Relaxed crystal structures

Ba4Mn3O10 (Cmce), relaxed in r2SCAN:
{"group": "Cmce", "cell": {"a": 5.685, "b": 13.127, "c": 12.734}, "sites": [["Ba", "8f", 0, 0.2444, 0.1107], ["Ba", "8f", 0, 0.5387, 0.141], ["Mn", "4a", 0, 0, 0], ["Mn", "8f", 0, 0.8765, 0.1528], ["O", "8e", 0.25, 0.3831, 0.25], ["O", "8f", 0, 0.0334, 0.1448], ["O", "16g", 0.2807, 0.3976, 0.0378], ["O", "8f", 0, 0.7393, 0.1462]]}

Ba2Mn2O5 (Ama2), relaxed in r2SCAN:
{"group": "Ama2", "cell": {"a": 9.274, "b": 9.811, "c": 5.741}, "sites": [["Ba", "4a", 0, 0, -0.0166], ["Ba", "4b", 0.25, 0.6668, 0], ["Mn", "8c", 0.1101, 0.3328, 0.0086], ["O", "4a", 0, 0, 0.4894], ["O", "8c", 0.985, 0.2377, 0.2469], ["O", "4b", 0.25, 0.1908, 0.9956], ["O", "4b", 0.25, 0.4122, 0.2237]]}

BaMnO2 (C2/c), relaxed in r2SCAN:
{"group": "C2/c", "cell": {"a": 9.917, "b": 5.689, "c": 13.767, "beta": 92.09}, "sites": [["Ba", "4e", 0, -0.0051, 0.25], ["Ba", "8f", 0.3295, 0.0028, 0.0841], ["Mn", "4a", 0, 0, 0], ["Mn", "8f", 0.6842, 0.0323, 0.1625], ["O", "8f", 0.8402, 0.9982, 0.0716], ["O", "8f", 0.0728, 0.7517, 0.0832], ["O", "8f", 0.7792, 0.2625, 0.257]]}

BaCoO2 (C2), relaxed in r2SCAN:
{"group": "C2", "cell": {"a": 10.213, "b": 5.76, "c": 13.506, "beta": 92.11}, "sites": [["Ba", "2a", 0, 0, 0], ["Ba", "2b", 0, 0.0938, 0.5], ["Ba", "4c", 0.1607, 0.5171, 0.8277], ["Ba", "4c", 0.1716, 0.5472, 0.3333], ["Co", "4c", 0.0133, 0.9998, 0.2372], ["Co", "4c", 0.203, 0.5398, 0.5804], ["Co", "4c", 0.2054, 0.5527, 0.0819], ["O", "4c", 0.063, 0.4057, 0.6409], ["O", "4c", 0.0736, 0.7212, 0.1515], ["O", "4c", 0.1508, 0.0194, 0.8137], ["O", "4c", 0.1553, 0.0531, 0.3137], ["O", "4c", 0.2109, 0.2693, 0.0105], ["O", "4c", 0.2123, 0.82, 0.5074]]}

BaMgO2 (C2/c), no spin, relaxed in r2SCAN:
{"group": "C2/c", "cell": {"a": 10.386, "b": 5.702, "c": 13.469, "beta": 94.81}, "sites": [["Ba", "4e", 0, 0.0361, 0.25], ["Ba", "8f", 0.1641, 0.4979, 0.9162], ["Mg", "4a", 0, 0, 0], ["Mg", "8f", 0.2097, 0.4591, 0.1646], ["O", "8f", 0.0692, 0.287, 0.0895], ["O", "8f", 0.1603, 0.0114, 0.4316], ["O", "8f", 0.1941, 0.2492, 0.7359]]}

Ba2Mn2O5 (C2), relaxed in r2SCAN:
{"group": "C2", "cell": {"a": 5.716, "b": 9.822, "c": 13.795, "beta": 89.09}, "sites": [["Ba", "2a", 0, 0, 0], ["Ba", "2b", 0, 0.0019, 0.5], ["Ba", "4c", 0.0117, 0.3253, 0.1612], ["Ba", "4c", 0.0115, 0.6623, 0.3396], ["Mn", "4c", 0.0037, 0.6717, 0.0956], ["Mn", "4c", 0.994, 0.0037, 0.2453], ["Mn", "4c", 0.0298, 0.3256, 0.4096], ["O", "4c", 0.2209, 0.7363, -0.003], ["O", "4c", 0.0201, 0.8376, 0.1804], ["O", "4c", 0.2402, 0.5792, 0.1588], ["O", "4c", 0.2626, 0.0696, 0.1671], ["O", "4c", 0.0227, 0.1685, 0.3267], ["O", "4c", 0.268, 0.4197, 0.3347], ["O", "4c", 0.2323, 0.2592, 0.5207], ["O", "2b", 0, 0.4762, 0.5]]}

Ba2Mn2O5 (C2), relaxed in r2SCAN:
{"group": "C2", "cell": {"a": 9.925, "b": 5.647, "c": 14.13, "beta": 101.98}, "sites": [["Ba", "2a", 0, 0, 0], ["Ba", "2b", 0, 0.4749, 0.5], ["Ba", "4c", 0.3858, -0.0067, 0.1704], ["Ba", "4c", 0.7797, -0.005, 0.3304], ["Mn", "4c", 0.7091, 0.0039, 0.0858], ["Mn", "4c", 0.0851, 0.0076, 0.2377], ["Mn", "4c", 0.1464, -0.0016, 0.4271], ["O", "4c", 0.755, 0.2668, 0.0057], ["O", "4c", 0.901, 0.988, 0.1737], ["O", "4c", 0.135, 0.2685, 0.1534], ["O", "4c", 0.1327, 0.7378, 0.1646], ["O", "4c", 0.2577, 0.9902, 0.3299], ["O", "4c", 0.0392, 0.2127, 0.3361], ["O", "4c", 0.2683, 0.2279, 0.5139], ["O", "2b", 0, 0.9748, 0.5]]}

Ba8Mn8O21 (C2), relaxed in r2SCAN:
{"group": "C2", "cell": {"a": 9.838, "b": 5.642, "c": 18.678, "beta": 100.68}, "sites": [["Ba", "2a", 0, 0.006, 0], ["Ba", "2b", 0, 0.5, 0.5], ["Ba", "4c", 0.7059, 0.0016, 0.1227], ["Ba", "4c", 0.4151, -0.007, 0.2548], ["Ba", "4c", 0.1229, -0.0007, 0.3779], ["Mn", "4c", 0.3382, 0.0104, 0.067], ["Mn", "4c", 0.0476, 0.0172, 0.1818], ["Mn", "4c", 0.7717, 0.9713, 0.3057], ["Mn", "4c", 0.8146, -0.0051, 0.4424], ["O", "4c", 0.2492, 0.2705, 0.0031], ["O", "4c", 0.1959, 0.9904, 0.133], ["O", "4c", 0.95, 0.2754, 0.1163], ["O", "4c", 0.9597, 0.7463, 0.1256], ["O", "4c", 0.9069, 0.9956, 0.2444], ["O", "4c", 0.1577, 0.2405, 0.2483], ["O", "4c", 0.6456, -0.0063, 0.372], ["O", "4c", 0.8603, 0.2093, 0.3698], ["O", "4c", 0.8718, 0.7583, 0.3841], ["O", "4c", 0.7511, 0.2569, 0.4977], ["O", "2b", 0, 0.0122, 0.5]]}

Ba(O2)Cl (P-4m2), relaxed in r2SCAN:
{"group": "P-4m2", "cell": {"a": 5.241, "c": 6.719}, "sites": [["Ba", "1a", 0, 0, 0], ["Ba", "1c", 0.5, 0.5, 0.5], ["Cl", "2g", 0, 0.5, 0.7062], ["O", "4k", 0.127, 0.5, 0.1751]]}

Ba2Fe2O5 (P1), relaxed in r2SCAN:
{"group": "P1", "cell": {"a": 5.736, "b": 5.783, "c": 14.192, "alpha": 85.96, "beta": 89.97, "gamma": 60.73}, "sites": [["Ba", "1a", 0, 0, 0], ["Ba", "1a", 0.0123, 0.071, 0.5223], ["Ba", "1a", 0.3039, 0.4105, 0.3497], ["Ba", "1a", 0.3544, 0.3621, 0.6704], ["Ba", "1a", 0.6136, 0.7356, 0.1725], ["Ba", "1a", 0.7033, 0.668, 0.8369], ["Fe", "1a", 0.0336, 0.0183, 0.7575], ["Fe", "1a", 0.1927, 0.387, 0.0959], ["Fe", "1a", 0.3738, 0.3177, 0.8982], ["Fe", "1a", 0.6708, 0.761, 0.4095], ["Fe", "1a", 0.698, 0.7277, 0.6088], ["Fe", "1a", 0.9896, 0.0853, 0.2901], ["O", "1a", 0.0986, 0.1841, 0.1799], ["O", "1a", 0.1938, 0.1744, 0.8371], ["O", "1a", 0.212, 0.677, 0.856], ["O", "1a", 0.236, 0.6219, 0.1629], ["O", "1a", 0.3059, 0.8727, 0.3625], ["O", "1a", 0.3567, 0.8581, 0.6719], ["O", "1a", 0.4747, 0.1591, 0.024], ["O", "1a", 0.523, 0.0256, 0.5049], ["O", "1a", 0.7026, 0.1704, 0.8405], ["O", "1a", 0.7746, 0.9295, 0.312], ["O", "1a", 0.7952, 0.409, 0.3476], ["O", "1a", 0.8417, 0.3681, 0.669], ["O", "1a", 0.8701, 0.8574, 0.6821], ["O", "1a", 0.8913, 0.5555, 0.0164], ["O", "1a", 0.9632, 0.5766, 0.5021]]}

Ba2Mn2O5 (P1), relaxed in r2SCAN:
{"group": "P1", "cell": {"a": 5.765, "b": 5.646, "c": 14.02, "alpha": 89.98, "beta": 90.94, "gamma": 60.48}, "sites": [["Ba", "1a", 0, 0, 0], ["Ba", "1a", 0.0366, -0.0274, 0.5219], ["Ba", "1a", 0.3414, 0.3109, 0.3647], ["Ba", "1a", 0.3618, 0.3066, 0.6847], ["Ba", "1a", 0.6497, 0.6838, 0.1877], ["Ba", "1a", 0.6863, 0.6593, 0.8386], ["Mn", "1a", 0.0299, -0.0176, 0.7618], ["Mn", "1a", 0.2455, 0.366, 0.111], ["Mn", "1a", 0.3289, 0.338, 0.921], ["Mn", "1a", 0.6994, 0.6437, 0.4207], ["Mn", "1a", 0.7108, 0.6411, 0.6073], ["Mn", "1a", 1.0279, -0.0174, 0.2748], ["O", "1a", 0.1842, 0.1629, 0.2018], ["O", "1a", 0.1782, 0.1508, 0.8423], ["O", "1a", 0.1871, 0.6701, 0.852], ["O", "1a", 0.164, 0.6889, 0.1758], ["O", "1a", 0.3644, 0.7866, 0.3579], ["O", "1a", 0.3888, 0.7844, 0.671], ["O", "1a", 0.4814, 0.0889, 0.0349], ["O", "1a", 0.5557, -0.0738, 0.5117], ["O", "1a", 0.6506, 0.1865, 0.8615], ["O", "1a", 0.8368, 0.8342, 0.3304], ["O", "1a", 0.831, 0.3123, 0.3465], ["O", "1a", 0.8609, 0.3053, 0.6771], ["O", "1a", 0.8727, 0.816, 0.6875], ["O", "1a", 1.0134, 0.5092, 0.0078], ["O", "1a", 0.9934, 0.4852, 0.5106]]}

Ba2Mn2O5 (C2), relaxed in HSE06:
{"group": "C2", "cell": {"a": 5.727, "b": 9.826, "c": 13.835, "beta": 89.23}, "sites": [["Ba", "2a", 0, 0, 0], ["Ba", "2b", 0, 0.0024, 0.5], ["Ba", "4c", 0.0153, 0.324, 0.1615], ["Ba", "4c", 0.0157, 0.6618, 0.339], ["Mn", "4c", 0.0055, 0.6714, 0.0964], ["Mn", "4c", 0.9975, 0.0039, 0.2449], ["Mn", "4c", 0.0348, 0.3251, 0.4097], ["O", "4c", 0.2191, 0.7339, 0.9959], ["O", "4c", 0.0299, 0.8376, 0.1839], ["O", "4c", 0.2413, 0.5762, 0.1563], ["O", "4c", 0.2655, 0.0689, 0.1674], ["O", "4c", 0.0286, 0.1685, 0.3256], ["O", "4c", 0.2719, 0.4208, 0.3352], ["O", "4c", 0.2315, 0.26, 0.525], ["O", "2b", 0, 0.475, 0.5]]}
